Relaxed structures: R-3m CuGaO2(01-12) on Fm-3m Xe(100)

2 cells of CuGaO2(01-12) on 2 of Xe(100), with [01-1-1] along [001]; the film is strained by +3.4% and +2.4% in the plane and −2.3% along its normal. The learned potential PET-MAD placed the film on the substrate, for up to three pairs of terminations. DFT then relaxed up to 6 Å on each side of the interface, with the rest of the substrate held and the rest of the film rigid, and the same atoms of each slab alone.

The interface (18 Cu, 18 Ga, 36 O and 12 Xe atoms), relaxed in r2SCAN+rVV10:
84
Lattice="4.3282 4.3282 0 -4.3282 4.3282 0 0 0 51.84" pbc="T T F"
Xe 2.141 2.17 6.637
Xe 2.141 6.498 6.637
Xe -0.011 4.323 9.795
Xe 4.317 4.323 9.795
Xe -2.164 2.164 12.915
Xe 2.164 2.164 12.915
Xe 0 0 15.975
Xe 0 4.328 15.975
Xe -2.156 6.463 19.124
Xe 2.179 6.471 19.128
Xe 0.027 4.311 22.122
Xe -0.014 8.572 22.521
O 0.53 2.583 25.21
O -1.634 4.748 25.212
Ga -1.28 2.937 25.718
Cu 1.806 3.868 25.695
Ga -3.447 5.096 25.703
Cu -0.351 6.025 25.695
O 3.127 5.186 26.022
O 0.968 7.346 26.022
O -1.158 3.06 27.62
O -3.324 5.222 27.611
Ga -0.968 1.085 27.991
Ga -3.133 3.25 27.991
Cu 0.124 4.342 28.064
Cu -2.041 6.505 28.058
O 1.409 5.627 28.462
O -0.757 7.789 28.461
O -0.677 1.377 29.911
O -2.843 3.542 29.911
Cu 0.609 2.664 30.384
Cu -1.555 4.829 30.384
Ga 1.693 5.909 30.383
Ga -0.471 8.073 30.383
O 1.901 3.948 30.884
O -0.263 6.112 30.884
O 2.033 6.261 32.282
O -0.131 8.425 32.282
Cu -1.004 3.216 32.784
Ga 2.244 4.296 32.782
Cu -3.168 5.38 32.784
Ga 0.08 6.46 32.782
O 0.288 4.499 33.283
O -1.876 6.663 33.283
O 2.584 4.649 34.681
O 0.42 6.813 34.681
Cu -0.452 1.603 35.183
Cu -2.616 3.767 35.183
Ga 0.631 4.848 35.182
Ga -1.533 7.012 35.182
O 0.84 2.886 35.682
O -1.324 5.05 35.682
O 0.971 5.2 37.081
O -1.193 7.364 37.081
Cu -2.065 2.154 37.583
Ga 1.183 3.235 37.581
Cu -4.229 4.318 37.583
Ga -0.981 5.399 37.581
O -0.773 3.437 38.082
O -2.937 5.601 38.082
O 1.522 3.587 39.48
O -0.642 5.751 39.48
Ga -0.43 3.786 39.981
Cu 2.814 4.869 39.982
Ga -2.594 5.95 39.981
Cu 0.65 7.033 39.982
O -0.222 1.824 40.481
O -2.386 3.988 40.481
O -0.135 4.079 41.902
O -2.299 6.243 41.902
Cu 1.15 5.36 42.316
Cu -1.014 7.524 42.316
Ga 0.081 2.13 42.394
Ga -2.083 4.294 42.394
O -1.896 2.315 42.765
O -4.06 4.479 42.765
O 0.307 2.356 44.358
O -1.857 4.52 44.358
Ga -1.776 2.433 44.67
Cu 1.631 3.676 44.686
Ga -3.94 4.597 44.67
Cu -0.533 5.84 44.686
O 2.911 4.956 45.188
O 0.747 7.12 45.188

The strained slab of R-3m CuGaO2(01-12) alone (18 Cu, 18 Ga and 36 O atoms), relaxed in r2SCAN+rVV10:
72
Lattice="4.3282 4.3282 0 -4.3282 4.3282 0 0 0 33.6" pbc="T T F"
O 0.531 2.588 6.814
O -1.633 4.752 6.814
Ga -1.276 2.944 7.323
Cu 1.811 3.867 7.304
Ga -3.441 5.108 7.322
Cu -0.353 6.031 7.304
O 3.132 5.187 7.628
O 0.968 7.351 7.627
O -1.158 3.062 9.225
O -3.322 5.226 9.225
Ga -0.968 1.087 9.598
Ga -3.132 3.252 9.598
Cu 0.125 4.344 9.67
Cu -2.039 6.508 9.67
O 1.41 5.629 10.069
O -0.754 7.793 10.069
O -0.675 1.381 11.517
O -2.839 3.545 11.517
Cu 0.612 2.669 11.992
Cu -1.552 4.833 11.992
Ga 1.696 5.914 11.991
Ga -0.468 8.078 11.991
O 1.904 3.952 12.492
O -0.26 6.116 12.492
O 2.036 6.266 13.89
O -0.128 8.43 13.89
Cu -1 3.22 14.392
Ga 2.247 4.301 14.39
Cu -3.165 5.384 14.392
Ga 0.083 6.465 14.39
O 0.291 4.503 14.891
O -1.873 6.667 14.891
O 2.587 4.653 16.29
O 0.423 6.817 16.29
Cu -0.449 1.607 16.791
Cu -2.613 3.771 16.791
Ga 0.634 4.852 16.79
Ga -1.53 7.016 16.79
O 0.843 2.89 17.291
O -1.322 5.054 17.291
O 0.974 5.204 18.689
O -1.19 7.368 18.689
Cu -2.062 2.158 19.191
Ga 1.186 3.239 19.189
Cu -4.226 4.322 19.191
Ga -0.979 5.403 19.189
O -0.77 3.442 19.69
O -2.934 5.606 19.69
O 1.525 3.591 21.088
O -0.639 5.755 21.088
Ga -0.427 3.79 21.589
Cu 2.817 4.874 21.59
Ga -2.591 5.955 21.589
Cu 0.653 7.038 21.59
O -0.219 1.829 22.09
O -2.383 3.993 22.09
O -0.132 4.083 23.51
O -2.296 6.247 23.51
Cu 1.153 5.364 23.924
Cu -1.011 7.528 23.924
Ga 0.084 2.134 24.002
Ga -2.08 4.298 24.002
O -1.893 2.32 24.373
O -4.057 4.484 24.373
O 0.31 2.36 25.966
O -1.854 4.524 25.966
Ga -1.773 2.438 26.278
Cu 1.634 3.68 26.294
Ga -3.937 4.602 26.278
Cu -0.53 5.844 26.294
O 2.914 4.96 26.796
O 0.75 7.125 26.796
